Relaxed structures from a DFT study of the Σ65 (810)[001] symmetric tilt grain boundary in fcc Al

They can include metastable forms and reference structures, such as a clean host or a free molecule. Learned potentials proposed many of the starting structures, and made any amorphous part.

One form of the boundary (Al232), relaxed in r2SCAN:
232
Lattice="7.9893 0 0 1.9973 16.103 0 0 0 29.2391" pbc="T T T"
Al 2.989 4.8 0.145
Al 6.998 4.803 0.14
Al 1.001 2.836 0.526
Al 4.992 2.824 0.481
Al 2.994 0.803 0.852
Al 6.994 0.803 0.853
Al 6.994 14.846 1.177
Al 2.994 14.861 1.163
Al 4.991 12.827 1.405
Al 8.992 12.829 1.412
Al 2.996 10.843 1.602
Al 6.992 10.84 1.609
Al 4.993 8.903 1.784
Al 8.989 8.887 1.77
Al 2.996 6.977 1.951
Al 6.99 6.969 1.962
Al 0.996 5.046 2.191
Al 4.995 5.028 2.181
Al 3.001 3.056 2.469
Al 6.984 3.058 2.457
Al 1.004 1.028 2.767
Al 4.988 1.029 2.764
Al 4.993 15.09 3.081
Al 8.989 15.091 3.094
Al 3.006 13.073 3.364
Al 6.981 13.067 3.368
Al 4.993 11.106 3.627
Al 8.99 11.083 3.616
Al 2.994 9.162 3.836
Al 6.994 9.164 3.839
Al 4.997 7.23 4.001
Al 0.996 7.256 4.025
Al 2.994 5.309 4.17
Al 6.991 5.286 4.199
Al 0.989 3.29 4.409
Al 5.002 3.293 4.415
Al 2.996 1.271 4.693
Al 6.99 1.263 4.662
Al 3.038 15.318 5.013
Al 6.951 15.321 5.01
Al 8.989 13.285 5.295
Al 4.994 13.317 5.377
Al 2.989 11.326 5.659
Al 6.999 11.325 5.66
Al 4.992 9.38 5.869
Al 8.99 9.463 5.968
Al 2.984 7.512 6.082
Al 7.002 7.516 6.085
Al 0.99 5.554 6.186
Al 5 5.564 6.187
Al 6.989 3.531 6.347
Al 2.996 3.612 6.279
Al 0.977 1.477 6.578
Al 5.014 1.477 6.579
Al 8.988 15.546 6.83
Al 4.994 15.607 7.046
Al 2.918 13.519 7.274
Al 7.066 13.522 7.272
Al 4.994 11.451 7.654
Al 8.985 11.656 7.956
Al 2.963 9.697 8.088
Al 7.022 9.693 8.088
Al 0.982 3.779 8.248
Al 5.007 3.779 8.248
Al 2.998 5.752 8.201
Al 6.985 5.755 8.205
Al 1 7.717 8.163
Al 4.992 7.748 8.15
Al 2.995 1.912 8.287
Al 6.989 1.659 8.433
Al 4.991 13.648 8.967
Al 2.434 15.403 9.124
Al 7.548 15.408 9.121
Al 4.991 16.05 9.965
Al 1.016 1.847 10.148
Al 4.973 1.848 10.149
Al 6.988 3.821 10.197
Al 2.995 3.864 10.218
Al 0.994 5.816 10.213
Al 4.994 5.823 10.211
Al 3 7.827 10.214
Al 6.985 7.829 10.217
Al 4.992 9.898 10.204
Al 8.987 9.862 10.23
Al 6.989 11.948 10.238
Al 2.991 11.952 10.239
Al 8.986 13.897 11.022
Al 4.993 13.829 11.493
Al 2.961 15.795 11.755
Al 7.022 15.796 11.755
Al 2.995 1.731 12.039
Al 6.989 1.677 11.965
Al 0.995 3.726 12.148
Al 4.994 3.727 12.148
Al 2.995 5.73 12.225
Al 6.987 5.719 12.214
Al 0.998 7.703 12.269
Al 4.993 7.722 12.27
Al 2.986 9.679 12.344
Al 7 9.68 12.347
Al 8.988 11.585 12.554
Al 4.993 11.507 12.71
Al 2.925 13.49 13.157
Al 7.06 13.489 13.156
Al 8.987 15.527 13.579
Al 4.992 15.584 13.624
Al 0.991 1.489 13.892
Al 4.999 1.487 13.894
Al 2.993 3.527 14.092
Al 6.991 3.5 14.069
Al 0.994 5.509 14.224
Al 4.995 5.515 14.219
Al 2.993 7.479 14.341
Al 6.993 7.475 14.331
Al 4.994 9.38 14.517
Al 8.989 9.414 14.475
Al 2.989 11.3 14.759
Al 6.997 11.303 14.765
Al 4.994 13.279 15.1
Al 8.986 13.267 15.145
Al 2.993 15.3 15.473
Al 6.993 15.3 15.472
Al 6.993 1.242 15.783
Al 2.992 1.257 15.797
Al 0.994 3.274 16.031
Al 4.996 3.276 16.024
Al 2.995 5.263 16.228
Al 6.99 5.26 16.222
Al 0.998 7.216 16.39
Al 4.993 7.2 16.404
Al 2.996 9.134 16.582
Al 6.991 9.126 16.57
Al 4.992 11.075 16.8
Al 8.991 11.057 16.81
Al 3.003 13.045 17.077
Al 6.985 13.047 17.089
Al 4.998 15.074 17.384
Al 8.983 15.075 17.387
Al 0.997 1.012 17.714
Al 4.994 1.013 17.701
Al 3.005 3.036 17.987
Al 6.98 3.03 17.983
Al 0.996 5.02 18.235
Al 4.994 4.997 18.247
Al 2.992 6.939 18.459
Al 6.993 6.941 18.455
Al 8.991 8.847 18.645
Al 4.99 8.873 18.621
Al 2.995 10.817 18.818
Al 6.993 10.794 18.789
Al 4.985 12.81 19.034
Al 8.997 12.813 19.028
Al 2.996 14.84 19.282
Al 6.991 14.832 19.313
Al 3.036 0.782 19.629
Al 6.949 0.785 19.633
Al 0.998 2.818 19.915
Al 4.993 2.786 19.996
Al 2.987 4.778 20.28
Al 6.998 4.777 20.278
Al 4.994 6.723 20.488
Al 0.997 6.64 20.588
Al 2.984 8.587 20.705
Al 7.003 8.591 20.702
Al 4.987 10.539 20.807
Al 8.997 10.549 20.806
Al 6.991 12.491 20.898
Al 2.998 12.572 20.967
Al 4.973 14.626 21.199
Al 9.01 14.626 21.198
Al 0.999 0.556 21.449
Al 4.993 0.496 21.666
Al 2.921 2.581 21.892
Al 7.069 2.584 21.894
Al 4.993 4.652 22.274
Al 1.002 4.447 22.575
Al 2.964 6.41 22.708
Al 7.024 6.406 22.708
Al 4.995 8.355 22.77
Al 8.987 8.386 22.783
Al 3.001 10.348 22.824
Al 6.988 10.35 22.821
Al 4.98 12.324 22.867
Al 9.004 12.324 22.867
Al 6.992 14.191 22.906
Al 2.997 14.444 23.052
Al 4.996 2.455 23.587
Al 2.439 0.695 23.74
Al 7.552 0.7 23.743
Al 4.995 0.053 24.584
Al 1 6.241 24.849
Al 4.995 6.205 24.824
Al 3.002 8.274 24.836
Al 6.987 8.276 24.834
Al 4.993 10.28 24.83
Al 8.992 10.287 24.833
Al 6.992 12.239 24.837
Al 2.998 12.282 24.817
Al 5.014 14.255 24.769
Al 8.97 14.256 24.768
Al 2.998 4.155 24.858
Al 6.996 4.151 24.859
Al 1.001 2.205 25.642
Al 4.994 2.274 26.113
Al 2.964 0.307 26.374
Al 7.026 0.308 26.374
Al 2.997 14.426 26.585
Al 6.992 14.372 26.658
Al 2.999 10.384 26.833
Al 6.991 10.373 26.844
Al 4.993 12.376 26.768
Al 8.992 12.377 26.767
Al 4.994 8.381 26.889
Al 8.988 8.4 26.889
Al 2.987 6.423 26.967
Al 7 6.424 26.964
Al 0.999 4.518 27.174
Al 4.994 4.596 27.329
Al 2.926 2.613 27.776
Al 7.061 2.613 27.776
Al 4.995 0.519 28.244
Al 1 0.576 28.199
Al 4.987 14.616 28.513
Al 8.995 14.614 28.512
Al 2.996 12.603 28.688
Al 6.993 12.576 28.711
Al 4.991 10.588 28.839
Al 8.993 10.594 28.843
Al 2.994 8.628 28.951
Al 6.994 8.624 28.961
Al 0.998 6.689 29.094
Al 4.993 6.722 29.137

The cleaved cell (Al116), relaxed in r2SCAN with forces of up to 0.10 eV/Å left:
116
Lattice="3.9947 0 0 -1.9973 16.103 0 0 0 42.3305" pbc="T T F"
Al -0.998 13.907 6.828
Al 0.999 15.801 6.962
Al 0.999 1.698 7.216
Al 2.996 3.659 7.477
Al 0.999 5.641 7.724
Al 2.996 7.609 7.955
Al 0.999 9.584 8.174
Al -0.998 11.586 8.336
Al 0.999 13.57 8.715
Al -0.998 15.59 9
Al 2.996 1.449 9.228
Al 0.999 3.42 9.488
Al 2.996 5.395 9.729
Al 0.999 7.366 9.961
Al -0.998 9.34 10.176
Al 0.999 11.312 10.372
Al -0.998 13.288 10.661
Al 0.999 15.294 10.945
Al 0.999 1.201 11.215
Al 2.996 3.184 11.484
Al 0.999 5.155 11.745
Al 2.996 7.118 11.984
Al 0.999 9.078 12.211
Al -0.998 11.046 12.415
Al 0.999 13.031 12.643
Al -0.998 15.039 12.895
Al 2.996 0.963 13.183
Al 0.999 2.968 13.481
Al 2.996 4.938 13.772
Al 0.999 6.883 14.032
Al -0.998 8.824 14.232
Al 0.999 10.791 14.406
Al -0.998 12.787 14.604
Al 0.999 14.792 14.828
Al 0.999 0.72 15.11
Al 2.996 2.736 15.444
Al 0.999 4.715 15.804
Al 2.996 6.633 16.115
Al 0.999 8.555 16.299
Al -0.998 10.522 16.413
Al 0.999 12.538 16.562
Al -0.998 14.556 16.761
Al 2.996 0.461 17.031
Al 0.999 2.526 17.402
Al 2.996 4.499 17.932
Al 0.999 6.373 18.278
Al -0.998 8.318 18.377
Al 0.999 10.31 18.417
Al -0.998 12.3 18.469
Al 0.999 14.357 18.643
Al 0.999 0.248 18.962
Al 2.996 2.134 19.185
Al 0.999 4.065 20.1
Al 0.999 8.214 20.435
Al -0.998 10.23 20.429
Al 0.999 12.229 20.427
Al -0.998 14.169 20.423
Al 2.996 6.122 20.459
Al 2.996 2.375 21.677
Al 0.999 0.398 21.762
Al 0.999 14.45 22.176
Al -0.998 12.362 22.384
Al -0.998 8.387 22.521
Al 0.999 10.37 22.451
Al 0.999 6.436 22.623
Al 2.996 4.603 23.033
Al 0.999 2.592 23.487
Al 2.996 0.567 23.771
Al -0.998 14.674 24.056
Al 0.999 12.64 24.286
Al -0.998 10.614 24.46
Al 0.999 8.641 24.588
Al 2.996 6.736 24.803
Al 0.999 4.803 25.069
Al 2.996 2.813 25.442
Al 0.999 0.808 25.726
Al 0.999 14.911 25.992
Al -0.998 12.903 26.222
Al 0.999 10.907 26.441
Al -0.998 8.927 26.643
Al 0.999 6.973 26.863
Al 2.996 5.021 27.133
Al 0.999 3.049 27.417
Al 2.996 1.054 27.695
Al -0.998 15.153 27.971
Al 0.999 13.163 28.199
Al -0.998 11.183 28.421
Al 0.999 9.206 28.643
Al 2.996 7.235 28.866
Al 0.999 5.263 29.121
Al 2.996 3.275 29.395
Al 0.999 1.283 29.668
Al 0.999 15.399 29.943
Al -0.998 13.415 30.185
Al 0.999 11.44 30.423
Al -0.998 9.46 30.655
Al 0.999 7.483 30.883
Al 2.996 5.512 31.119
Al 0.999 3.52 31.369
Al 2.996 1.528 31.657
Al -0.998 15.655 31.975
Al 0.999 13.677 32.201
Al -0.998 11.695 32.43
Al 0.999 9.716 32.655
Al 2.996 7.741 32.879
Al 0.999 5.773 33.121
Al 2.996 3.821 33.333
Al 0.999 1.81 33.614
Al 0.999 15.932 34.005
Al -0.998 13.921 34.2
Al 0.999 11.943 34.44
Al -0.998 9.967 34.667
Al 0.999 7.988 34.89
Al 2.996 6.026 35.139
Al 0.999 4.03 35.379
Al 2.996 2.144 35.502

The cleaved cell (Al116), relaxed in r2SCAN with forces of up to 0.12 eV/Å left:
116
Lattice="3.9947 0 0 -1.9973 16.103 0 0 0 42.3305" pbc="T T F"
Al -0.998 12.268 6.707
Al 0.999 14.053 6.897
Al 2.996 2.198 7.42
Al 0.999 4.068 7.579
Al 2.996 6.043 7.815
Al 0.999 7.994 8.045
Al -0.998 9.96 8.213
Al 0.999 11.927 8.628
Al -0.998 13.969 8.849
Al 0.999 15.982 8.872
Al 0.999 1.833 9.309
Al 2.996 3.842 9.618
Al 0.999 5.796 9.829
Al 2.996 7.763 10.059
Al 0.999 9.719 10.264
Al -0.998 11.701 10.569
Al 0.999 13.701 10.805
Al -0.998 15.704 10.964
Al 2.996 1.571 11.293
Al 0.999 3.552 11.586
Al 2.996 5.532 11.831
Al 0.999 7.498 12.072
Al -0.998 9.474 12.288
Al 0.999 11.459 12.539
Al -0.998 13.458 12.777
Al 0.999 15.454 13.01
Al 0.999 1.33 13.297
Al 2.996 3.314 13.566
Al 0.999 5.291 13.836
Al 2.996 7.264 14.084
Al 0.999 9.235 14.296
Al -0.998 11.212 14.528
Al 0.999 13.199 14.755
Al -0.998 15.189 14.976
Al 2.996 1.083 15.262
Al 0.999 3.084 15.538
Al 2.996 5.055 15.819
Al 0.999 7.012 16.094
Al -0.998 8.958 16.307
Al 0.999 10.932 16.509
Al -0.998 12.938 16.726
Al 0.999 14.947 16.955
Al 0.999 0.843 17.232
Al 2.996 2.853 17.517
Al 0.999 4.838 17.88
Al 2.996 6.77 18.149
Al 0.999 8.68 18.356
Al -0.998 10.648 18.488
Al 0.999 12.675 18.659
Al -0.998 14.707 18.891
Al 2.996 0.599 19.189
Al 0.999 2.632 19.471
Al 2.996 4.641 19.922
Al 0.999 6.473 20.331
Al -0.998 8.426 20.427
Al 0.999 10.4 20.499
Al -0.998 12.393 20.564
Al 0.999 14.477 20.775
Al 0.999 0.424 21.197
Al 2.996 2.411 21.287
Al 2.996 6.154 22.493
Al 0.999 8.25 22.518
Al -0.998 10.268 22.52
Al 0.999 12.261 22.521
Al -0.998 14.192 22.53
Al 0.999 4.1 22.853
Al 2.996 2.156 23.78
Al 0.999 0.272 23.994
Al 0.999 14.38 24.317
Al 0.999 10.34 24.533
Al -0.998 12.326 24.482
Al -0.998 8.345 24.564
Al 0.999 6.394 24.666
Al 2.996 4.519 25.03
Al 0.999 2.538 25.561
Al 2.996 0.479 25.933
Al -0.998 14.583 26.201
Al 0.999 12.571 26.392
Al -0.998 10.558 26.544
Al 0.999 8.582 26.658
Al 2.996 6.651 26.842
Al 0.999 4.728 27.161
Al 2.996 2.746 27.526
Al 0.999 0.739 27.862
Al 0.999 14.821 28.15
Al -0.998 12.821 28.354
Al 0.999 10.828 28.53
Al -0.998 8.854 28.705
Al 0.999 6.908 28.91
Al 2.996 4.957 29.184
Al 0.999 2.974 29.492
Al 2.996 0.961 29.806
Al -0.998 15.06 30.1
Al 0.999 13.075 30.327
Al -0.998 11.092 30.536
Al 0.999 9.113 30.732
Al 2.996 7.146 30.944
Al 0.999 5.187 31.195
Al 2.996 3.195 31.473
Al 0.999 1.201 31.785
Al 0.999 15.323 32.116
Al -0.998 13.344 32.334
Al 0.999 11.354 32.545
Al -0.998 9.371 32.749
Al 0.999 7.4 32.962
Al 2.996 5.441 33.204
Al 0.999 3.488 33.433
Al 2.996 1.481 33.734
Al -0.998 15.597 34.135
Al 0.999 13.575 34.318
Al -0.998 11.591 34.544
Al 0.999 9.613 34.756
Al 2.996 7.649 34.969
Al 0.999 5.684 35.215
Al 2.996 3.703 35.484
Al 0.999 1.82 35.623
